Relaxed point defects in Zr3Ta2C5 (R-3m)

Each is one defect in a periodic cell, named by the atoms that it adds and removes. Nearby atoms may have rearranged, and its site needn't be the most stable one. Unless it was free, the lattice is the bulk crystal's, which may come from another functional.

One interstitial N atom (C35NTa14Zr21), relaxed in r2SCAN with the lattice free:
71
Lattice="-1.6606 -8.4572 -0.0389 6.5131 -5.6133 0.0185 -8.0095 23.497 13.4347" pbc="T T T"
Zr 4.851 -14.067 -0.021
Zr 3.227 -11.256 0.003
Zr 1.603 -8.435 -0.01
Zr 4.873 -8.438 0.002
Zr -0.017 -5.631 -0.015
C -0.034 -7.505 1.379
C 3.234 -7.5 1.394
C -1.657 -4.702 1.376
C 1.609 -4.684 1.394
C 4.881 -4.678 1.419
C -0.016 -1.877 1.396
C 3.255 -1.872 1.415
Ta 1.581 -6.557 2.624
Ta -0.042 -3.746 2.643
Ta -1.662 -0.934 2.607
Ta 3.235 -3.753 2.665
Ta 1.614 -0.938 2.657
Ta 4.897 -0.949 2.668
Ta 0.007 1.871 2.659
C -1.652 -2.848 3.838
C -3.294 0.003 3.839
C 1.608 -2.805 3.914
C -0.013 0.003 3.926
C 3.19 -0.027 3.864
C -1.629 2.803 3.913
C 1.642 2.829 3.926
Zr -1.731 6.502 5.177
Zr 1.623 -4.674 5.31
Zr 0.013 -1.87 5.297
Zr -1.622 0.949 5.3
Zr -3.247 3.748 5.335
Zr 0.022 3.761 5.348
Zr 1.644 0.97 5.368
C -0.35 7.301 6.371
C -3.211 1.86 6.694
C 0.065 1.943 6.727
C -4.802 4.714 6.711
C -1.609 4.662 6.697
C 1.679 4.769 6.732
C -3.261 7.532 6.703
N 0.498 7.797 7.152
Zr -1.549 2.866 8.08
Zr -3.164 5.662 8.071
Zr 0.081 5.674 8.113
Zr -4.783 8.504 8.084
Zr -1.553 8.492 8.109
Zr -3.154 11.307 8.121
Zr -4.629 14.212 8.299
C -1.512 6.629 9.501
C -6.42 9.436 9.493
C -3.142 9.434 9.508
C -1.508 12.257 9.543
C -4.72 6.654 9.555
C 0.12 9.467 9.582
C -4.758 12.243 9.559
Ta -3.146 7.571 10.769
Ta -4.767 10.393 10.764
Ta -1.491 10.363 10.779
Ta -6.385 13.176 10.792
Ta -3.098 13.189 10.816
Ta -4.751 16.052 10.818
Ta -6.394 18.816 10.784
C -6.41 11.308 12.008
C -3.145 11.312 12.029
C -8.022 14.123 12.016
C -4.763 14.128 12.035
C -1.495 14.132 12.049
C -6.387 16.942 12.03
C -3.126 16.955 12.05
Zr -4.758 17.887 13.427
Zr -6.39 20.691 13.43
